Relaxed structures from a DFT study of these cases:
- interstitial Al in RuAl (Pm-3m)
- Ru vacancy in RuAl (Pm-3m)
- interstitial Ru in RuAl (Pm-3m)
- Al on Ru's site in RuAl (Pm-3m)
- Ru on Al's site in RuAl (Pm-3m)
- Al vacancy in RuAl (Pm-3m)

They can include metastable forms and reference structures, such as a clean host or a free molecule. Learned potentials proposed many of the starting structures, and made any amorphous part.

A periodic cell (108 Al and 109 Ru atoms), relaxed in r2SCAN:
217
Lattice="8.9509 8.9509 8.9509 -8.9509 8.9509 -8.9509 -8.9509 -8.9509 8.9509" pbc="T T T"
Ru -8.951 5.985 -5.942
Ru -5.985 8.951 -5.942
Al -10.437 4.466 -4.459
Al -7.464 4.466 -4.459
Al -4.475 4.475 -4.473
Al -4.466 7.464 -4.459
Al -4.466 10.437 -4.459
Al -7.342 7.342 -4.428
Ru -11.93 2.977 -2.975
Ru -8.951 2.977 -2.972
Ru -5.971 2.977 -2.975
Ru -3.051 3.051 -3.015
Ru -5.943 5.943 -2.95
Ru -8.951 5.964 -2.964
Ru -2.977 5.971 -2.975
Ru -5.964 8.951 -2.964
Ru -2.977 8.951 -2.972
Ru -2.977 11.93 -2.975
Al -1.698 1.698 -1.572
Al -10.436 4.47 -1.48
Al -7.466 4.47 -1.48
Al -4.498 4.498 -1.474
Al -7.458 7.458 -1.495
Al -4.47 7.466 -1.48
Al -4.47 10.436 -1.48
Ru -15.102 0 0.002
Ru -11.963 0 0.002
Ru -8.951 0 0.002
Ru -5.939 0 0.002
Ru -2.799 0 0.002
Ru 0 2.799 0.002
Ru -11.929 2.975 0.002
Ru -8.951 2.971 0.002
Ru -5.973 2.975 0.002
Ru -3.042 3.042 0.002
Ru 0 5.939 0.002
Ru -8.951 5.977 0.002
Ru -5.979 5.979 0.002
Ru -2.975 5.973 0.002
Ru -5.977 8.951 0.002
Ru -2.971 8.951 0.002
Ru 0 8.951 0.002
Ru -2.975 11.929 0.002
Ru 0 11.963 0.002
Ru 0 15.102 0.002
Ru 0 0 1.134
Al -13.435 -1.475 1.487
Al -10.448 -1.477 1.492
Al -7.454 -1.477 1.492
Al -4.467 -1.475 1.487
Al -13.435 1.475 1.487
Al -10.448 1.477 1.492
Al -7.454 1.477 1.492
Al -4.467 1.475 1.487
Al -10.436 4.47 1.485
Al -7.466 4.47 1.485
Al -4.498 4.498 1.478
Al -1.475 4.467 1.487
Al 1.475 4.467 1.487
Al -7.458 7.458 1.499
Al -4.47 7.466 1.485
Al -1.477 7.454 1.492
Al 1.477 7.454 1.492
Al -4.47 10.436 1.485
Al -1.477 10.448 1.492
Al 1.477 10.448 1.492
Al -1.475 13.435 1.487
Al 1.475 13.435 1.487
Al -1.698 1.698 1.576
Ru -11.931 -2.977 2.979
Ru -8.951 -2.977 2.976
Ru -5.971 -2.977 2.979
Ru -11.946 0 2.99
Ru -8.951 0 2.99
Ru -5.956 0 2.99
Ru -2.966 0 3.009
Ru -11.931 2.977 2.979
Ru -8.951 2.977 2.976
Ru -5.971 2.977 2.979
Ru 0 2.966 3.009
Ru -3.051 3.051 3.019
Ru -5.943 5.943 2.955
Ru -8.951 5.964 2.968
Ru -2.977 5.971 2.979
Ru 0 5.956 2.99
Ru 2.977 5.971 2.979
Ru -5.964 8.951 2.968
Ru -2.977 8.951 2.976
Ru 0 8.951 2.99
Ru 2.977 8.951 2.976
Ru -2.977 11.931 2.979
Ru 0 11.946 2.99
Ru 2.977 11.931 2.979
Ru 0 0 3.42
Al -7.343 7.343 4.433
Al -4.475 -4.475 4.478
Al -1.608 -1.608 4.523
Al -10.442 -1.491 4.478
Al -7.46 -1.491 4.478
Al -4.485 -1.486 4.492
Al -10.442 1.491 4.478
Al -7.46 1.491 4.478
Al -4.485 1.486 4.492
Al -1.608 1.608 4.523
Al 1.608 1.608 4.523
Al -10.437 4.466 4.463
Al -7.464 4.466 4.463
Al -4.475 4.475 4.478
Al -1.486 4.485 4.492
Al 1.486 4.485 4.492
Al 4.475 4.475 4.478
Al -4.466 7.464 4.463
Al -1.491 7.46 4.478
Al 1.491 7.46 4.478
Al -4.466 10.437 4.463
Al -1.491 10.442 4.478
Al 1.491 10.442 4.478
Ru -5.9 -5.9 5.936
Ru 0 0 5.907
Ru -5.9 5.9 5.936
Ru 5.9 5.9 5.936
Ru -8.951 5.984 5.946
Ru -5.984 8.951 5.946
Ru -8.951 -2.995 5.965
Ru -5.974 -2.979 5.976
Ru -3.008 -3.008 6.001
Ru -8.951 0 5.965
Ru -5.974 0 5.979
Ru -2.987 0 5.987
Ru -8.951 2.995 5.965
Ru -5.974 2.979 5.976
Ru -3.008 3.008 6.001
Ru 0 2.987 5.987
Ru 3.008 3.008 6.001
Ru -2.979 5.974 5.976
Ru 0 5.974 5.979
Ru 2.979 5.974 5.976
Ru -2.995 8.951 5.965
Ru 0 8.951 5.965
Ru 2.995 8.951 5.965
Al -7.253 -7.253 7.378
Al -7.253 7.253 7.378
Al 7.253 7.253 7.378
Al -10.426 -4.484 7.468
Al -7.476 -4.484 7.468
Al -4.453 -4.453 7.477
Al -10.428 -1.497 7.463
Al -7.474 -1.497 7.463
Al -4.481 -1.485 7.471
Al -1.493 -1.493 7.456
Al -10.428 1.497 7.463
Al -7.474 1.497 7.463
Al -4.481 1.485 7.471
Al -1.493 1.493 7.456
Al 1.493 1.493 7.456
Al -10.426 4.484 7.468
Al -7.476 4.484 7.468
Al -4.453 4.453 7.477
Al -1.485 4.481 7.471
Al 1.485 4.481 7.471
Al 4.453 4.453 7.477
Al -4.484 7.476 7.468
Al -1.497 7.474 7.463
Al 1.497 7.474 7.463
Al 4.484 7.476 7.468
Al -4.484 10.426 7.468
Al -1.497 10.428 7.463
Al 1.497 10.428 7.463
Al 4.484 10.426 7.468
Ru -5.909 -5.909 8.953
Ru -5.976 -2.978 8.953
Ru -2.972 -2.972 8.953
Ru -5.98 0 8.953
Ru -2.974 0 8.953
Ru 0 0 8.953
Ru -5.976 2.978 8.953
Ru -2.972 2.972 8.953
Ru 0 2.974 8.953
Ru 2.972 2.972 8.953
Ru -5.909 5.909 8.953
Ru 5.909 5.909 8.953
Ru -2.978 5.976 8.953
Ru 0 5.98 8.953
Ru 2.978 5.976 8.953
Al -4.453 -4.453 10.429
Al -4.481 -1.485 10.436
Al -4.481 1.485 10.436
Al -4.453 4.453 10.429
Al -1.485 4.481 10.436
Al 1.485 4.481 10.436
Al 4.453 4.453 10.429
Al -7.252 -7.252 10.527
Al -1.493 -1.493 10.45
Al -1.493 1.493 10.45
Al 1.493 1.493 10.45
Al -7.252 7.252 10.527
Al 7.252 7.252 10.527
Ru -3.008 -3.008 11.906
Ru -2.987 0 11.919
Ru -3.008 3.008 11.906
Ru 0 2.987 11.919
Ru 3.008 3.008 11.906
Ru -5.9 -5.9 11.97
Ru 0 0 11.999
Ru -5.9 5.9 11.97
Ru 5.9 5.9 11.97
Al -1.608 -1.608 13.384
Al -4.485 -1.487 13.414
Al -4.485 1.487 13.414
Al -1.608 1.608 13.384
Al 1.608 1.608 13.384
Al -1.487 4.485 13.414
Al 1.487 4.485 13.414
Ru 0 0 14.49
Ru -2.967 0 14.897
Ru 0 2.967 14.897
Ru 0 0 16.775

A periodic cell (109 Al and 108 Ru atoms), relaxed in r2SCAN:
217
Lattice="8.9509 8.9509 8.9509 -8.9509 8.9509 -8.9509 -8.9509 -8.9509 8.9509" pbc="T T T"
Ru -6.07 9.05 -6.013
Ru -8.977 5.955 -5.947
Al -7.457 4.473 -4.472
Al -4.499 7.48 -4.484
Al -7.392 7.41 -4.438
Ru -8.943 5.956 -2.97
Ru -5.951 5.955 -2.967
Ru -2.985 5.966 -2.984
Ru -5.968 8.95 -2.964
Ru -2.973 8.933 -2.968
Ru -2.974 11.924 -2.97
Al -7.46 1.491 -1.489
Al -4.478 1.494 -1.495
Al -1.541 1.559 -1.53
Al -10.426 4.479 -1.496
Al -7.455 4.468 -1.486
Al -4.473 4.473 -1.486
Al -7.454 7.453 -1.486
Al -4.47 7.451 -1.479
Al -1.491 7.455 -1.487
Al -4.472 10.435 -1.486
Al -1.486 10.437 -1.486
Al -1.497 13.408 -1.496
Ru -8.956 0.002 0.001
Ru -5.97 0 0
Ru -15.021 0.099 0.046
Ru -11.924 3.008 -0.02
Ru -8.951 2.982 0
Ru -5.965 2.979 0.001
Ru -2.989 2.993 -0.006
Ru -8.942 5.968 0.004
Ru -5.965 5.963 0.005
Ru -2.97 5.951 0.006
Ru -0.012 5.97 -0.006
Ru -5.966 8.948 0.004
Ru -2.982 8.947 0.005
Ru 0.002 8.946 0.001
Ru -2.986 11.924 0.004
Ru 0 11.932 0
Ru -0.026 14.906 -0.021
Al -13.468 -1.452 1.492
Al -10.444 -1.492 1.492
Al -7.464 -1.487 1.492
Al 0.732 0.732 1.492
Al -13.276 1.486 1.492
Al -10.442 1.496 1.492
Al -7.46 1.491 1.492
Al -4.478 1.485 1.492
Al -1.646 1.496 1.492
Al -1.452 4.434 1.492
Al -10.433 4.478 1.492
Al -7.456 4.469 1.492
Al -4.477 4.474 1.492
Al 1.486 4.626 1.492
Al -7.456 7.461 1.492
Al -4.469 7.451 1.492
Al -1.492 7.458 1.492
Al -4.479 10.438 1.492
Al -1.487 10.438 1.492
Al 1.491 10.442 1.492
Al -1.497 13.414 1.492
Al 1.485 13.423 1.492
Ru 0.099 2.881 2.938
Ru -14.908 -2.989 2.99
Ru -11.951 -2.97 2.978
Ru -11.932 -0.012 2.989
Ru -8.956 0.002 2.982
Ru -5.97 0 2.984
Ru -2.996 -0.026 3.004
Ru -11.924 3.008 3.004
Ru -8.951 2.982 2.983
Ru -5.965 2.979 2.982
Ru -2.989 2.993 2.99
Ru -8.942 5.968 2.98
Ru -5.965 5.963 2.979
Ru -2.97 5.951 2.978
Ru -0.012 5.97 2.989
Ru -5.966 8.948 2.98
Ru -2.982 8.947 2.979
Ru 0.002 8.946 2.982
Ru 2.982 8.951 2.983
Ru -2.986 11.924 2.98
Ru 0 11.932 2.984
Ru 2.979 11.937 2.982
Ru -0.187 -0.187 3.279
Ru 3.169 3.169 3.274
Al -10.447 -1.491 4.47
Al -7.465 -1.486 4.47
Al -4.494 -1.497 4.479
Al -13.381 1.424 4.512
Al -10.442 1.487 4.478
Al -7.46 1.491 4.473
Al -4.478 1.494 4.479
Al 1.491 1.491 4.524
Al -1.541 1.559 4.513
Al -10.426 4.479 4.479
Al -7.455 4.468 4.47
Al -4.473 4.473 4.47
Al -1.471 4.452 4.467
Al 1.424 4.521 4.512
Al -7.454 7.453 4.47
Al -4.47 7.451 4.462
Al -1.491 7.455 4.47
Al 1.487 7.46 4.478
Al 4.479 7.476 4.479
Al -4.472 10.435 4.47
Al -1.486 10.437 4.47
Al 1.491 10.442 4.473
Al 4.468 10.446 4.47
Al -1.497 13.408 4.479
Al -1.613 -1.613 4.561
Ru -5.968 8.95 5.948
Ru -11.947 -5.951 5.951
Ru -5.959 -5.959 5.963
Ru -8.969 -2.973 5.952
Ru -5.978 -2.974 5.954
Ru -2.985 -2.985 5.968
Ru -8.951 0 5.967
Ru -5.972 0.003 5.967
Ru -2.995 0.008 5.981
Ru -0.009 -0.009 5.972
Ru -8.948 2.979 5.967
Ru -5.969 2.981 5.967
Ru -2.996 3 5.983
Ru -0.001 2.983 5.987
Ru 2.992 2.992 5.972
Ru -8.943 5.956 5.953
Ru -5.951 5.955 5.951
Ru -2.985 5.966 5.967
Ru -0.018 5.977 5.983
Ru 2.973 5.977 5.981
Ru 5.966 5.966 5.967
Ru -2.973 8.933 5.952
Ru 0 8.951 5.967
Ru 2.979 8.954 5.967
Ru -2.974 11.924 5.954
Ru 0.003 11.929 5.967
Ru 2.981 11.932 5.967
Al -7.527 -4.43 7.422
Al -4.357 -4.357 7.374
Al 7.338 7.338 7.374
Al -7.392 7.41 7.421
Al -4.43 10.375 7.422
Al -10.421 -4.499 7.467
Al -7.464 -1.491 7.456
Al -4.472 -1.475 7.455
Al -1.484 -1.484 7.463
Al -7.46 1.491 7.462
Al -4.483 1.495 7.465
Al -1.497 1.497 7.465
Al 1.491 1.491 7.461
Al -7.457 4.473 7.456
Al -4.478 4.478 7.464
Al -1.5 4.481 7.472
Al 1.484 4.479 7.465
Al 4.466 4.466 7.463
Al -4.499 7.48 7.467
Al -1.496 7.46 7.464
Al 1.486 7.465 7.465
Al 4.457 7.454 7.455
Al -1.491 10.438 7.456
Ru -5.782 -5.782 8.661
Ru -5.943 -2.973 8.931
Ru 0.005 0.005 8.947
Ru 2.977 2.977 8.947
Ru -5.958 5.962 8.945
Ru -2.981 8.939 8.945
Ru 5.955 8.925 8.93
Ru -8.852 -6.07 8.997
Ru -2.949 -2.949 8.958
Ru -5.969 0 8.951
Ru -2.983 0.009 8.955
Ru -5.972 2.986 8.952
Ru -2.988 2.986 8.956
Ru -0.003 2.985 8.955
Ru 5.931 5.931 8.958
Ru -3 5.981 8.957
Ru -0.004 5.969 8.956
Ru 2.973 5.965 8.955
Al -6.705 -6.705 10.443
Al -4.421 -4.421 10.443
Al -7.455 -1.491 10.443
Al -4.472 -1.482 10.443
Al -1.468 -1.468 10.443
Al -4.482 1.495 10.443
Al -1.49 1.495 10.443
Al 1.491 1.491 10.443
Al -4.477 4.474 10.443
Al -1.5 4.482 10.443
Al 1.487 4.472 10.443
Al 4.45 4.45 10.443
Al -7.455 7.305 10.443
Al 7.404 7.404 10.443
Al 4.464 7.454 10.443
Ru -2.949 -2.949 11.928
Ru -2.983 0.009 11.931
Ru 0.005 0.005 11.939
Ru -2.988 2.986 11.93
Ru -0.003 2.985 11.931
Ru 2.977 2.977 11.939
Ru 5.931 5.931 11.927
Ru -0.004 5.969 11.93
Ru 2.973 5.965 11.931
Ru -5.943 -2.973 11.955
Al -1.484 -1.484 13.423
Al -1.497 1.497 13.421
Al 1.491 1.491 13.424
Al -4.478 4.478 13.421
Al -1.5 4.481 13.413
Al 1.484 4.479 13.421
Al 4.466 4.466 13.423
Al -4.357 -4.357 13.511
Ru -2.995 0.008 14.904
Ru -0.009 -0.009 14.913
Ru -0.001 2.983 14.899
Al 1.491 1.491 16.362
Ru -0.187 -0.187 17.607

A periodic cell (109 Al and 108 Ru atoms), relaxed in r2SCAN:
217
Lattice="8.9509 8.9509 8.9509 -8.9509 8.9509 -8.9509 -8.9509 -8.9509 8.9509" pbc="T T T"
Ru -8.951 6.088 -5.953
Ru -6.088 8.951 -5.953
Al -10.431 4.475 -4.476
Al -7.471 4.475 -4.476
Al -4.475 7.471 -4.476
Al -4.475 10.431 -4.476
Al -7.271 7.271 -4.393
Ru -8.951 2.987 -2.98
Ru -8.951 5.963 -2.955
Ru -5.963 8.951 -2.955
Ru -2.987 8.951 -2.98
Ru -5.908 5.908 -2.946
Al -10.442 4.461 -1.48
Al -7.46 4.461 -1.48
Al -4.474 4.474 -1.484
Al -7.387 7.387 -1.464
Al -4.461 7.46 -1.48
Al -4.461 10.442 -1.48
Ru -11.934 2.971 -0.001
Ru -8.951 2.974 0.005
Ru -5.968 2.971 -0.001
Ru -3.029 3.029 -0.037
Ru -8.951 5.96 0.007
Ru -5.955 5.955 0.015
Ru -2.971 5.968 -0.001
Ru -5.96 8.951 0.007
Ru -2.974 8.951 0.005
Ru -2.971 11.934 -0.001
Al -13.444 -1.472 1.484
Al -10.453 -1.471 1.484
Al -7.449 -1.471 1.484
Al -4.458 -1.472 1.484
Al -13.444 1.472 1.484
Al -10.453 1.471 1.484
Al -7.449 1.471 1.484
Al -4.458 1.472 1.484
Al -1.705 1.705 1.497
Al -10.44 4.468 1.49
Al -7.462 4.468 1.49
Al -4.495 4.495 1.485
Al -1.472 4.458 1.484
Al 1.472 4.458 1.484
Al -1.471 7.449 1.484
Al 1.471 7.449 1.484
Al -7.46 7.46 1.478
Al -4.468 7.462 1.49
Al -4.468 10.44 1.49
Al -1.471 10.453 1.484
Al 1.471 10.453 1.484
Al -1.472 13.444 1.484
Al 1.472 13.444 1.484
Ru 0 0 1.639
Ru -11.931 -2.974 2.973
Ru -8.951 -2.966 2.971
Ru -5.971 -2.974 2.973
Ru -11.965 0 2.977
Ru -8.951 0 2.98
Ru -5.937 0 2.977
Ru -2.863 0 2.998
Ru 0 2.863 2.998
Ru -11.931 2.974 2.973
Ru -8.951 2.966 2.971
Ru -5.971 2.974 2.973
Ru -3.051 3.051 2.997
Ru 0 5.937 2.977
Ru -8.951 5.971 2.968
Ru -5.975 5.975 2.972
Ru -2.974 5.971 2.973
Ru 2.974 5.971 2.973
Ru -5.971 8.951 2.968
Ru -2.966 8.951 2.971
Ru 0 8.951 2.98
Ru 2.966 8.951 2.971
Ru -2.974 11.931 2.973
Ru 2.974 11.931 2.973
Ru 0 11.965 2.977
Ru 0 0 3.937
Al -10.45 -1.479 4.467
Al -7.451 -1.479 4.467
Al -4.476 -1.48 4.475
Al -10.45 1.479 4.467
Al -7.451 1.479 4.467
Al -4.476 1.48 4.475
Al -10.435 4.463 4.452
Al -7.467 4.463 4.452
Al -4.491 4.491 4.456
Al -1.48 4.476 4.475
Al 1.48 4.476 4.475
Al -7.455 7.455 4.458
Al -4.463 7.467 4.452
Al -1.479 7.451 4.467
Al 1.479 7.451 4.467
Al -4.463 10.435 4.452
Al -1.479 10.45 4.467
Al 1.479 10.45 4.467
Al -1.68 -1.68 4.557
Al -1.68 1.68 4.557
Al 1.68 1.68 4.557
Ru -5.926 5.926 5.912
Ru -8.951 5.951 5.936
Ru -5.951 8.951 5.936
Ru -11.925 -2.981 5.962
Ru -8.951 -2.973 5.952
Ru -5.977 -2.981 5.962
Ru -3.043 -3.043 6.005
Ru -8.951 0 5.962
Ru -5.964 0 5.971
Ru -2.988 0 5.996
Ru -11.925 2.981 5.962
Ru -8.951 2.973 5.952
Ru -5.977 2.981 5.962
Ru -3.043 3.043 6.005
Ru 0 2.988 5.996
Ru 3.043 3.043 6.005
Ru -2.981 5.977 5.962
Ru 0 5.964 5.971
Ru 2.981 5.977 5.962
Ru -2.973 8.951 5.952
Ru 0 8.951 5.962
Ru 2.973 8.951 5.952
Ru -2.981 11.925 5.962
Ru 2.981 11.925 5.962
Ru 0 0 6.202
Al -7.32 7.32 7.313
Al -10.427 -4.484 7.451
Al -7.475 -4.484 7.451
Al -4.477 -4.477 7.466
Al -1.564 -1.564 7.487
Al -10.437 -1.493 7.457
Al -7.465 -1.493 7.457
Al -4.49 -1.491 7.471
Al -10.437 1.493 7.457
Al -7.465 1.493 7.457
Al -4.49 1.491 7.471
Al -1.564 1.564 7.487
Al 1.564 1.564 7.487
Al -10.427 4.484 7.451
Al -7.475 4.484 7.451
Al -4.477 4.477 7.466
Al -1.491 4.49 7.471
Al 1.491 4.49 7.471
Al 4.477 4.477 7.466
Al -4.484 7.475 7.451
Al -1.493 7.465 7.457
Al 1.493 7.465 7.457
Al 4.484 7.475 7.451
Al -4.484 10.427 7.451
Al -1.493 10.437 7.457
Al 1.493 10.437 7.457
Al 4.484 10.427 7.451
Ru -8.951 -6.119 8.944
Ru -5.922 -5.922 8.914
Ru -8.951 -3.009 8.937
Ru -8.951 0 8.943
Ru 0 0 8.894
Ru -8.951 3.009 8.937
Ru -5.922 5.922 8.914
Ru 5.922 5.922 8.914
Ru -8.951 6.119 8.944
Ru -6.119 8.951 8.944
Ru -3.009 8.951 8.937
Ru 0 8.951 8.943
Ru 3.009 8.951 8.937
Ru 6.119 8.951 8.944
Ru -5.98 -2.983 8.95
Ru -2.996 -2.996 8.966
Ru -5.977 0 8.956
Ru -2.991 0 8.957
Ru -5.98 2.983 8.95
Ru -2.996 2.996 8.966
Ru 0 2.991 8.957
Ru 2.996 2.996 8.966
Ru -2.983 5.98 8.95
Ru 0 5.977 8.956
Ru 2.983 5.98 8.95
Al -7.246 -7.246 10.448
Al -4.456 -4.456 10.436
Al -4.483 -1.489 10.441
Al -1.491 -1.491 10.428
Al -4.483 1.489 10.441
Al -1.491 1.491 10.428
Al 1.491 1.491 10.428
Al -4.456 4.456 10.436
Al -1.489 4.483 10.441
Al 1.489 4.483 10.441
Al 4.456 4.456 10.436
Al -7.246 7.246 10.448
Al 7.246 7.246 10.448
Ru -5.9 -5.9 11.947
Ru -2.976 -2.976 11.923
Ru -2.98 0 11.919
Ru 0 0 11.905
Ru -2.976 2.976 11.923
Ru 0 2.98 11.919
Ru 2.976 2.976 11.923
Ru -5.9 5.9 11.947
Ru 5.9 5.9 11.947
Al -4.46 -4.46 13.407
Al -4.488 -1.484 13.403
Al -1.496 -1.496 13.409
Al -4.488 1.484 13.403
Al -1.496 1.496 13.409
Al 1.496 1.496 13.409
Al -4.46 4.46 13.407
Al -1.484 4.488 13.403
Al 1.484 4.488 13.403
Al 4.46 4.46 13.407
Ru -3.025 -3.025 14.863
Ru -3 0 14.887
Ru 0 0 14.925
Ru -3.025 3.025 14.863
Ru 0 3 14.887
Ru 3.025 3.025 14.863
Al -1.631 -1.631 16.264
Al -1.631 1.631 16.264
Al 1.631 1.631 16.264
Al 0 0 17.315

A periodic cell (108 Al and 107 Ru atoms), relaxed in r2SCAN:
215
Lattice="8.9509 8.9509 8.9509 -8.9509 8.9509 -8.9509 -8.9509 -8.9509 8.9509" pbc="T T T"
Al -7.458 7.458 -7.458
Ru -8.951 5.981 -5.981
Ru -5.964 5.964 -5.964
Ru -5.981 8.951 -5.981
Al -10.437 4.479 -4.479
Al -7.465 4.479 -4.479
Al -4.475 4.475 -4.475
Al -7.455 7.455 -4.476
Al -4.479 7.465 -4.479
Al -4.479 10.437 -4.479
Ru -11.934 2.985 -2.985
Ru -8.951 2.983 -2.983
Ru -5.967 2.985 -2.985
Ru -2.987 2.987 -2.987
Ru -8.951 5.967 -2.982
Ru -5.966 5.966 -2.984
Ru -2.985 5.967 -2.985
Ru -5.967 8.951 -2.982
Ru -2.983 8.951 -2.983
Ru -2.985 11.934 -2.985
Al -13.426 1.496 -1.496
Al -10.444 1.49 -1.49
Al -7.458 1.49 -1.49
Al -4.475 1.496 -1.496
Al -1.493 1.493 -1.493
Al -10.444 4.475 -1.493
Al -7.458 4.475 -1.493
Al -4.472 4.472 -1.486
Al -1.496 4.475 -1.496
Al -7.461 7.461 -1.493
Al -4.475 7.458 -1.493
Al -1.49 7.458 -1.49
Al -4.475 10.444 -1.493
Al -1.49 10.444 -1.49
Al -1.496 13.426 -1.496
Ru -14.921 0 0
Ru -11.935 0 0
Ru -8.951 0 0
Ru -5.967 0 0
Ru -2.981 0 0
Ru -11.933 2.983 0
Ru -8.951 2.986 0
Ru -5.969 2.983 0
Ru -2.97 2.97 0
Ru 0 2.981 0
Ru -8.951 5.965 0
Ru -5.968 5.968 0
Ru -2.983 5.969 0
Ru 0 5.967 0
Ru -5.965 8.951 0
Ru -2.986 8.951 0
Ru 0 8.951 0
Ru -2.983 11.933 0
Ru 0 11.935 0
Ru 0 14.921 0
Al -13.426 -1.496 1.496
Al -10.444 -1.49 1.49
Al -7.458 -1.49 1.49
Al -4.475 -1.496 1.496
Al -1.493 -1.493 1.493
Al -13.426 1.496 1.496
Al -10.444 1.49 1.49
Al -7.458 1.49 1.49
Al -4.475 1.496 1.496
Al -1.493 1.493 1.493
Al 1.493 1.493 1.493
Al -10.444 4.475 1.493
Al -7.458 4.475 1.493
Al -4.472 4.472 1.486
Al -1.496 4.475 1.496
Al 1.496 4.475 1.496
Al -7.461 7.461 1.493
Al -4.475 7.458 1.493
Al -1.49 7.458 1.49
Al 1.49 7.458 1.49
Al -4.475 10.444 1.493
Al -1.49 10.444 1.49
Al 1.49 10.444 1.49
Al -1.496 13.426 1.496
Al 1.496 13.426 1.496
Ru -11.934 -2.985 2.985
Ru -8.951 -2.983 2.983
Ru -5.967 -2.985 2.985
Ru -2.987 -2.987 2.987
Ru -11.933 0 2.983
Ru -8.951 0 2.986
Ru -5.969 0 2.983
Ru -2.97 0 2.97
Ru 0 0 2.981
Ru -11.934 2.985 2.985
Ru -8.951 2.983 2.983
Ru -5.967 2.985 2.985
Ru -2.987 2.987 2.987
Ru 0 2.97 2.97
Ru 2.987 2.987 2.987
Ru -8.951 5.967 2.982
Ru -5.966 5.966 2.984
Ru -2.985 5.967 2.985
Ru 0 5.969 2.983
Ru 2.985 5.967 2.985
Ru -5.967 8.951 2.982
Ru -2.983 8.951 2.983
Ru 0 8.951 2.986
Ru 2.983 8.951 2.983
Ru -2.985 11.934 2.985
Ru 0 11.933 2.983
Ru 2.985 11.934 2.985
Al -10.437 -4.479 4.479
Al -7.465 -4.479 4.479
Al -4.475 -4.475 4.475
Al -10.444 -1.493 4.475
Al -7.458 -1.493 4.475
Al -4.472 -1.486 4.472
Al -1.496 -1.496 4.475
Al -10.444 1.493 4.475
Al -7.458 1.493 4.475
Al -4.472 1.486 4.472
Al -1.496 1.496 4.475
Al 1.496 1.496 4.475
Al -10.437 4.479 4.479
Al -7.465 4.479 4.479
Al -4.475 4.475 4.475
Al -1.486 4.472 4.472
Al 1.486 4.472 4.472
Al 4.475 4.475 4.475
Al -7.455 7.455 4.476
Al -4.479 7.465 4.479
Al -1.493 7.458 4.475
Al 1.493 7.458 4.475
Al 4.479 7.465 4.479
Al -4.479 10.437 4.479
Al -1.493 10.444 4.475
Al 1.493 10.444 4.475
Al 4.479 10.437 4.479
Ru -8.951 -5.981 5.981
Ru -5.964 -5.964 5.964
Ru -8.951 -2.982 5.967
Ru -5.966 -2.984 5.966
Ru -2.985 -2.985 5.967
Ru -8.951 0 5.965
Ru -5.968 0 5.968
Ru -2.983 0 5.969
Ru 0 0 5.967
Ru -8.951 2.982 5.967
Ru -5.966 2.984 5.966
Ru -2.985 2.985 5.967
Ru 0 2.983 5.969
Ru 2.985 2.985 5.967
Ru -8.951 5.981 5.981
Ru -5.964 5.964 5.964
Ru -2.984 5.966 5.966
Ru 0 5.968 5.968
Ru 2.984 5.966 5.966
Ru 5.964 5.964 5.964
Ru -5.981 8.951 5.981
Ru -2.982 8.951 5.967
Ru 0 8.951 5.965
Ru 2.982 8.951 5.967
Ru 5.981 8.951 5.981
Al -7.458 -7.458 7.458
Al -7.455 -4.476 7.455
Al -4.479 -4.479 7.465
Al -7.461 -1.493 7.461
Al -4.475 -1.493 7.458
Al -1.49 -1.49 7.458
Al -7.461 1.493 7.461
Al -4.475 1.493 7.458
Al -1.49 1.49 7.458
Al 1.49 1.49 7.458
Al -7.455 4.476 7.455
Al -4.479 4.479 7.465
Al -1.493 4.475 7.458
Al 1.493 4.475 7.458
Al 4.479 4.479 7.465
Al -7.458 7.458 7.458
Al -4.476 7.455 7.455
Al -1.493 7.461 7.461
Al 1.493 7.461 7.461
Al 4.476 7.455 7.455
Al 7.458 7.458 7.458
Ru -5.981 -5.981 8.951
Ru -5.967 -2.982 8.951
Ru -2.983 -2.983 8.951
Ru -5.965 0 8.951
Ru -2.986 0 8.951
Ru 0 0 8.951
Ru -5.967 2.982 8.951
Ru -2.983 2.983 8.951
Ru 0 2.986 8.951
Ru 2.983 2.983 8.951
Ru -5.981 5.981 8.951
Ru -2.982 5.967 8.951
Ru 0 5.965 8.951
Ru 2.982 5.967 8.951
Ru 5.981 5.981 8.951
Al -4.479 -4.479 10.437
Al -4.475 -1.493 10.444
Al -1.49 -1.49 10.444
Al -4.475 1.493 10.444
Al -1.49 1.49 10.444
Al 1.49 1.49 10.444
Al -4.479 4.479 10.437
Al -1.493 4.475 10.444
Al 1.493 4.475 10.444
Al 4.479 4.479 10.437
Ru -2.985 -2.985 11.934
Ru -2.983 0 11.933
Ru 0 0 11.935
Ru -2.985 2.985 11.934
Ru 0 2.983 11.933
Ru 2.985 2.985 11.934
Al -1.496 -1.496 13.426
Al -1.496 1.496 13.426
Al 1.496 1.496 13.426
Ru 0 0 14.921
